Relaxed structures from a DFT study of a Si dangling bond (backed by three C) near the interface of SiO2 on the polar faces of 4H-SiC

They can include metastable forms and reference structures, such as a clean host or a free molecule. Learned potentials proposed many of the starting structures, and made any amorphous part.

A reaction's end (C91H9O64Si120, net moment 1 μB), relaxed in HSE06:
284
Lattice="11.0972 0 0 -0.4268 11.089 0 -0.8096 0.6209 25.9901" pbc="T T T"
C 4.066 4.651 0.521
C 3.173 7.642 0.643
C 7.971 1.065 0.75
C 4.942 1.65 0.665
C 0.976 5.317 0.741
C 6.161 6.88 0.72
C 8.279 9.049 0.718
C 10.857 0.131 0.787
C 1.893 2.398 0.78
C 10.021 3.069 0.811
C 7.039 3.908 0.797
C 9.191 6.085 0.822
C 0.189 8.307 0.823
C 5.312 9.834 0.799
C 2.324 10.578 0.779
Si 2.758 5.869 1.188
Si 3.634 2.914 1.251
Si 5.742 5.146 1.311
Si 4.882 8.103 1.348
Si 7.04 10.344 1.29
Si 1.466 0.679 1.401
Si 6.604 2.193 1.369
Si 0.614 3.596 1.405
Si 8.744 4.337 1.409
Si 7.86 7.339 1.364
Si 1.901 8.836 1.361
Si 9.987 9.517 1.395
Si 4.041 11.06 1.379
Si 9.64 1.382 1.518
Si -0.219 6.602 1.454
C 2.758 5.86 3.138
C 3.628 2.915 3.176
C 5.734 5.128 3.209
C 7.883 7.336 3.246
C 4.884 8.089 3.23
C 1.912 8.822 3.247
C 7.041 10.33 3.206
C 1.476 0.685 3.277
C 6.601 2.168 3.252
C 0.626 3.626 3.28
C 8.743 4.374 3.279
C -0.214 6.588 3.305
C 10.006 9.538 3.274
C 4.042 11.053 3.256
C 9.609 1.405 3.35
Si 2.349 4.142 3.834
Si 4.455 6.358 3.835
Si 6.599 8.589 3.847
Si 6.178 0.446 3.875
Si 3.192 1.195 3.869
Si 0.218 1.912 3.936
Si 8.306 2.65 3.904
Si 5.317 3.404 3.856
Si 10.452 4.861 3.906
Si 7.444 5.612 3.866
Si 1.504 7.088 3.864
Si 9.588 7.821 3.901
Si 3.614 9.324 3.878
Si 0.625 10.042 3.894
Si 8.733 10.767 3.913
C 2.352 4.142 5.743
C 4.461 6.36 5.737
C 6.598 8.582 5.745
C 6.178 0.433 5.764
C 3.192 1.189 5.769
C 0.209 1.914 5.807
C 8.305 2.649 5.782
C 5.321 3.397 5.753
C 10.451 4.866 5.782
C 7.45 5.613 5.755
C 1.502 7.09 5.757
C 9.592 7.824 5.781
C 3.615 9.32 5.77
C 0.629 10.046 5.786
C 8.732 10.771 5.791
Si 1.49 0.685 6.413
Si 9.586 1.412 6.396
Si 6.594 2.155 6.386
Si 3.62 2.909 6.394
Si 0.649 3.646 6.39
Si 8.736 4.379 6.383
Si 5.737 5.128 6.368
Si 2.77 5.861 6.391
Si -0.207 6.595 6.381
Si 7.872 7.344 6.372
Si 4.893 8.083 6.379
Si 1.915 8.814 6.399
Si 10.019 9.547 6.41
Si 7.023 10.294 6.406
Si 4.045 11.043 6.398
C 5.736 5.13 8.248
C 7.871 7.351 8.247
C 1.487 0.687 8.3
C 9.585 1.408 8.266
C 6.59 2.145 8.265
C 3.621 2.902 8.289
C 0.653 3.647 8.266
C 8.74 4.376 8.259
C 2.767 5.859 8.287
C -0.202 6.6 8.256
C 4.896 8.082 8.272
C 1.915 8.814 8.288
C 10.02 9.552 8.293
C 7.023 10.298 8.295
C 4.043 11.038 8.291
Si 7.001 3.876 8.843
Si 9.173 6.134 8.836
Si 7.882 0.937 8.925
Si 4.892 1.669 8.942
Si 1.917 2.419 8.931
Si 10.049 3.123 8.857
Si 4.044 4.625 8.92
Si 1.061 5.364 8.921
Si 6.173 6.849 8.896
Si 3.198 7.584 8.923
Si 0.207 8.317 8.913
Si 8.305 9.064 8.913
Si 5.317 9.802 8.927
Si 2.34 10.541 8.922
Si -0.656 11.283 8.917
C 10.061 3.11 10.715
C 6.995 3.867 10.692
C 9.176 6.14 10.683
C 7.884 0.943 10.834
C 1.913 2.427 10.833
C 4.049 4.623 10.818
C 1.06 5.359 10.829
C 6.176 6.848 10.792
C 3.203 7.585 10.825
C 0.203 8.311 10.805
C 8.304 9.063 10.806
C 5.318 9.803 10.828
C 2.336 10.542 10.808
C -0.662 11.291 10.806
C 4.89 1.668 10.862
Si 8.745 4.373 11.102
Si 1.479 0.693 11.412
Si 5.778 5.108 11.392
Si -0.242 6.577 11.419
Si 7.893 7.315 11.396
Si 1.907 8.814 11.427
Si 10.022 9.559 11.404
Si 7.027 10.299 11.446
Si 9.594 1.444 11.46
Si 6.609 2.186 11.457
Si 3.611 2.915 11.494
Si 0.609 3.639 11.467
Si 2.776 5.858 11.452
Si 4.91 8.08 11.465
Si 4.032 11.019 11.478
C 8.758 4.359 12.824
C 1.48 0.692 13.268
C 5.824 5.097 13.27
C 2.811 5.859 13.346
C -0.27 6.544 13.335
C 7.912 7.283 13.295
C 1.895 8.818 13.305
C 10.025 9.573 13.275
C 7.027 10.3 13.335
C 9.587 1.469 13.434
C 6.619 2.203 13.392
C 3.591 2.928 13.436
C 0.57 3.643 13.419
C 4.928 8.08 13.401
C 4.03 11.006 13.396
Si 7.639 5.444 13.793
Si 8.353 2.897 13.871
Si 10.198 4.804 13.886
Si 4.569 6.321 13.917
Si 1.463 7.076 13.887
Si 9.607 7.831 13.852
Si 0.628 10.063 13.892
Si 8.736 10.793 13.934
Si 6.175 0.454 13.967
Si 3.167 1.166 13.956
Si 0.23 1.891 13.996
Si 5.336 3.44 13.975
Si 2.272 4.192 14.027
Si 6.671 8.544 13.961
Si 3.575 9.252 14.029
C 8.687 4.399 15.133
O 4.814 6.23 15.54
O 9.56 7.962 15.496
O 0.675 10.23 15.536
O 6.069 0.469 15.584
O 2.953 1.049 15.586
O 5.413 3.676 15.61
O 2.114 4.402 15.641
O 7.005 8.576 15.592
O 8.744 10.529 15.568
O 0.422 1.668 15.656
O 3.362 9.046 15.653
Si 8.488 9.025 16.133
Si 1.534 0.565 16.218
H 8.632 4.421 16.217
H -0.268 6.649 16.438
Si 5.103 4.978 16.535
O 0.031 5.732 16.517
O 2.379 6.846 16.914
Si 2.265 5.226 17.042
Si 6.203 0.768 17.149
H 10.373 1.756 17.069
Si 3.065 8.299 17.074
H -0.544 5.335 17.177
O 7.429 1.799 17.345
O 3.794 4.76 17.443
O 4.865 1.472 17.744
O 6.228 5.295 17.654
O 8.753 8.944 17.7
O 1.644 0.428 17.82
O 4.505 8.199 17.795
O 10.003 1.575 17.942
O 6.05 10.42 17.859
O 2.074 9.125 18.057
Si 8.596 2.181 18.39
O 1.487 4.653 18.355
O 8.717 3.809 18.516
Si 5.549 9.086 18.635
O 8.924 6.485 18.729
Si 8.365 8.001 18.948
Si 1.469 10.341 18.936
O 6.758 8.092 19.042
Si 4.521 2.235 19.135
Si 5.825 5.064 19.242
O 2.962 2.628 19.257
O 5.439 3.509 19.402
Si 8.649 5.082 19.521
Si 1.883 3.752 19.648
O 0.057 10.028 19.648
H 4.797 5.969 19.742
O 8.176 1.496 19.792
O 4.843 9.58 19.985
O 7.17 5.239 20.136
O 0.518 3.057 20.186
O 2.494 10.678 20.166
O 4.934 1.189 20.285
O 9.036 8.604 20.27
O 9.74 4.864 20.682
Si 4.044 10.789 20.672
Si 10.087 9.7 20.815
O 2.446 4.669 20.891
Si 8.678 1.181 21.289
Si -0.518 3.621 21.304
O 9.242 10.987 21.307
O 9.557 2.466 21.75
O 1.062 6.711 21.77
O -0.238 9.024 22.068
O 7.351 0.955 22.21
Si 1.664 5.26 22.186
O 4.52 10.704 22.218
O 0.414 4.24 22.495
Si 0.204 7.651 22.77
Si 5.626 11.546 23.069
O 9.982 6.808 23.231
O 2.539 5.511 23.523
O 5.228 1.585 23.848
O 8.842 4.479 24.135
O 1.155 7.943 24.051
O 4.127 3.718 24.25
O 9.766 2.051 24.349
O 5.079 6.014 24.333
O 3.941 8.206 24.293
O 6.681 8.266 24.311
O 6.17 10.668 24.297
O 2.633 1.602 24.392
O 2.387 10.138 24.359
O 8.715 10.4 24.365
O 0.005 11.268 24.361
Si 9.601 5.895 24.5
Si 3.686 5.191 24.626
Si 4.087 2.221 24.77
Si 5.322 7.534 24.844
Si 2.446 8.583 24.785
Si 7.318 9.695 24.854
Si 1.505 11.343 24.929
Si 9.639 11.648 24.917
Si 8.805 3.14 25.079
O -0.089 5.688 25.319
O 7.454 2.162 25.365
O 8.562 6.78 25.381
H 1.001 3.027 25.676
H 6.26 4.516 25.693
H -0.641 8.883 25.719
H 4.473 10.467 25.696

A reaction's end (C91H9O64Si120, net moment 1 μB), relaxed in HSE06:
284
Lattice="11.0972 0 0 -0.4268 11.089 0 -0.8096 0.6209 25.9901" pbc="T T T"
C 4.064 4.653 0.516
C 3.172 7.644 0.643
C 7.969 1.067 0.749
C 4.941 1.652 0.664
C 0.974 5.32 0.739
C 6.16 6.882 0.718
C 8.277 9.051 0.72
C 10.855 0.134 0.787
C 1.892 2.402 0.778
C 10.018 3.073 0.81
C 7.037 3.91 0.795
C 9.189 6.088 0.822
C 0.187 8.31 0.822
C 5.31 9.837 0.799
C 2.323 10.582 0.778
Si 3.634 2.917 1.248
Si 2.757 5.871 1.185
Si 5.74 5.149 1.307
Si 4.881 8.105 1.346
Si 7.039 10.347 1.288
Si 1.464 0.682 1.398
Si 6.602 2.196 1.368
Si 0.612 3.6 1.403
Si 8.742 4.34 1.408
Si 7.858 7.341 1.364
Si 1.9 8.839 1.358
Si 9.985 9.52 1.394
Si 4.04 11.063 1.378
Si 9.638 1.386 1.517
Si -0.221 6.605 1.452
C 2.757 5.863 3.137
C 3.627 2.919 3.175
C 5.734 5.132 3.207
C 7.881 7.339 3.246
C 4.884 8.092 3.229
C 1.911 8.825 3.244
C 7.04 10.334 3.206
C 1.474 0.689 3.275
C 9.607 1.41 3.349
C 6.601 2.172 3.252
C 0.624 3.63 3.278
C 8.741 4.378 3.279
C -0.216 6.592 3.303
C 10.004 9.542 3.273
C 4.042 11.057 3.255
Si 2.347 4.146 3.831
Si 4.456 6.361 3.834
Si 6.598 8.593 3.846
Si 6.178 0.451 3.875
Si 3.191 1.199 3.866
Si 0.216 1.916 3.933
Si 8.304 2.655 3.905
Si 5.317 3.408 3.855
Si 10.45 4.865 3.904
Si 7.443 5.615 3.867
Si 1.503 7.092 3.86
Si 9.586 7.825 3.899
Si 3.614 9.327 3.873
Si 0.624 10.046 3.888
Si 8.731 10.773 3.912
C 2.348 4.146 5.741
C 4.464 6.362 5.737
C 6.599 8.587 5.746
C 6.179 0.442 5.767
C 3.191 1.193 5.765
C 0.206 1.918 5.804
C 8.304 2.655 5.783
C 5.321 3.402 5.753
C 10.448 4.871 5.781
C 7.449 5.617 5.758
C 1.499 7.093 5.753
C 9.59 7.829 5.78
C 3.617 9.325 5.763
C 0.627 10.049 5.779
C 8.729 10.78 5.79
Si 1.487 0.687 6.404
Si 9.585 1.421 6.399
Si 6.595 2.164 6.394
Si 3.62 2.914 6.387
Si 0.643 3.649 6.389
Si 8.734 4.383 6.386
Si 5.74 5.129 6.375
Si 2.771 5.865 6.383
Si -0.212 6.6 6.379
Si 7.872 7.348 6.374
Si 4.893 8.088 6.376
Si 1.917 8.819 6.388
Si 10.014 9.556 6.403
Si 7.022 10.3 6.406
Si 4.045 11.047 6.393
C 1.484 0.689 8.287
C 9.584 1.423 8.272
C 6.593 2.157 8.28
C 3.622 2.908 8.279
C 0.646 3.649 8.266
C 8.74 4.381 8.262
C 5.741 5.128 8.263
C 2.77 5.866 8.274
C -0.209 6.606 8.256
C 7.871 7.351 8.25
C 4.896 8.087 8.269
C 1.92 8.822 8.272
C 10.013 9.564 8.283
C 7.023 10.302 8.296
C 4.045 11.043 8.286
Si 9.164 6.127 8.846
Si 7.884 0.94 8.927
Si 4.89 1.674 8.937
Si 1.919 2.418 8.909
Si 10.038 3.139 8.878
Si 7.019 3.886 8.876
Si 4.039 4.63 8.916
Si 1.066 5.37 8.901
Si 6.171 6.854 8.897
Si 3.198 7.589 8.913
Si 0.209 8.336 8.885
Si 8.302 9.065 8.912
Si 5.316 9.806 8.926
Si 2.341 10.547 8.91
Si -0.66 11.294 8.911
C 7.026 3.88 10.745
C 9.167 6.133 10.702
C 7.886 0.941 10.834
C 1.922 2.421 10.795
C 10.053 3.131 10.753
C 4.038 4.63 10.817
C 1.069 5.369 10.797
C 6.168 6.85 10.79
C 3.202 7.594 10.817
C 0.209 8.344 10.758
C 8.299 9.058 10.809
C 5.317 9.805 10.83
C 2.338 10.553 10.795
C -0.669 11.306 10.803
C 4.886 1.672 10.853
Si 8.767 4.391 11.242
Si -0.232 6.612 11.336
Si 1.477 0.7 11.396
Si 6.604 2.177 11.447
Si 0.642 3.638 11.426
Si 5.765 5.113 11.39
Si 7.879 7.309 11.406
Si 1.91 8.832 11.405
Si 10.02 9.57 11.386
Si 7.026 10.298 11.448
Si 9.587 1.454 11.477
Si 3.602 2.916 11.477
Si 2.769 5.874 11.452
Si 4.908 8.081 11.47
Si 4.03 11.021 11.478
C 8.816 4.393 13.019
C -0.236 6.626 13.189
C 1.471 0.702 13.251
C 0.652 3.63 13.338
C 5.78 5.089 13.25
C 7.882 7.263 13.311
C 1.896 8.836 13.277
C 10.016 9.577 13.254
C 7.023 10.298 13.338
C 6.596 2.181 13.35
C 3.578 2.928 13.418
C 2.772 5.904 13.371
C 4.925 8.071 13.412
C 4.022 10.997 13.402
C 9.571 1.483 13.467
Si 10.438 4.895 13.765
Si 9.589 7.828 13.799
Si 3.16 1.165 13.946
Si 8.275 2.869 13.934
Si 5.314 3.412 13.929
Si 7.544 5.424 13.871
Si 4.543 6.314 13.929
Si 1.413 7.138 13.867
Si 0.623 10.074 13.87
Si 8.735 10.792 13.935
Si 6.164 0.446 13.966
Si 0.233 1.908 13.986
Si 2.287 4.213 14.032
Si 6.665 8.544 13.97
Si 3.564 9.232 14.039
C 8.005 4.189 15.35
O 9.559 7.934 15.448
O 1.097 7.234 15.461
O 0.663 10.253 15.511
O 6.074 0.474 15.585
O 2.961 1.048 15.576
O 0.448 1.702 15.646
O 5.345 3.579 15.562
O 2.049 4.479 15.649
O 4.771 6.137 15.556
O 7.011 8.566 15.598
O 3.347 8.918 15.646
O 8.759 10.507 15.561
H 9.009 4.518 15.653
H 0.196 7.46 15.732
Si 8.506 9.001 16.122
Si 1.538 0.573 16.209
H 7.463 3.986 16.254
Si 5.121 4.868 16.516
H 10.402 1.794 17.09
Si 2.406 5.102 17.117
Si 3.079 8.227 17.114
Si 6.219 0.771 17.154
O 7.436 1.808 17.345
O 2.61 6.687 17.269
O 3.86 4.473 17.437
O 6.219 5.241 17.64
O 8.807 8.923 17.678
O 4.879 1.459 17.765
O 4.54 8.278 17.796
O 1.237 11.499 17.807
O 10.009 1.539 17.933
O 6.113 10.439 17.869
O 2.037 9.078 18.023
O 1.469 4.54 18.311
Si 8.612 2.162 18.394
O 8.729 3.781 18.519
Si 5.607 9.107 18.642
O 8.96 6.478 18.713
Si 8.41 7.987 18.932
Si 1.485 10.31 18.913
O 6.803 8.087 19.014
Si 4.532 2.218 19.161
Si 5.847 5.033 19.243
O 2.966 2.585 19.305
O 5.458 3.484 19.45
Si 8.686 5.074 19.489
Si 1.857 3.695 19.653
H 4.808 5.946 19.71
O 0.079 10.04 19.655
O 8.186 1.46 19.786
O 4.935 9.584 20.016
O 7.201 5.239 20.107
O 2.542 10.62 20.124
O 0.502 3.002 20.204
O 4.948 1.17 20.308
O 9.066 8.602 20.256
O 9.759 4.854 20.67
Si 4.073 10.762 20.675
Si -0.992 9.701 20.814
O 2.411 4.657 20.866
Si 8.673 1.163 21.289
Si -0.532 3.602 21.309
O 9.254 10.98 21.317
O 9.528 2.463 21.758
O 1.057 6.702 21.769
O -0.224 9.024 22.07
O 7.345 0.928 22.206
Si 1.651 5.247 22.175
O 4.506 10.683 22.236
O 0.406 4.225 22.496
Si 0.207 7.647 22.768
Si 5.619 11.533 23.07
O 9.981 6.812 23.232
O 2.54 5.494 23.506
O 5.226 1.58 23.845
O 8.838 4.483 24.136
O 1.16 7.934 24.051
O 4.139 3.718 24.252
O 5.076 6.018 24.328
O 3.941 8.211 24.293
O 6.682 8.267 24.31
O 6.166 10.668 24.309
O 2.633 1.606 24.392
O 9.764 2.055 24.351
O 2.381 10.138 24.358
O 8.713 10.402 24.366
O 0.003 11.273 24.361
Si 9.598 5.898 24.499
Si 3.684 5.19 24.616
Si 4.089 2.221 24.768
Si 5.321 7.537 24.842
Si 2.445 8.585 24.783
Si 7.318 9.696 24.856
Si 1.503 11.346 24.927
Si 9.636 11.652 24.916
Si 8.801 3.144 25.078
O -0.091 5.689 25.319
O 7.451 2.166 25.364
O 8.561 6.784 25.381
H 1 3.031 25.675
H 6.259 4.518 25.691
H -0.643 8.886 25.717
H 4.472 10.469 25.697
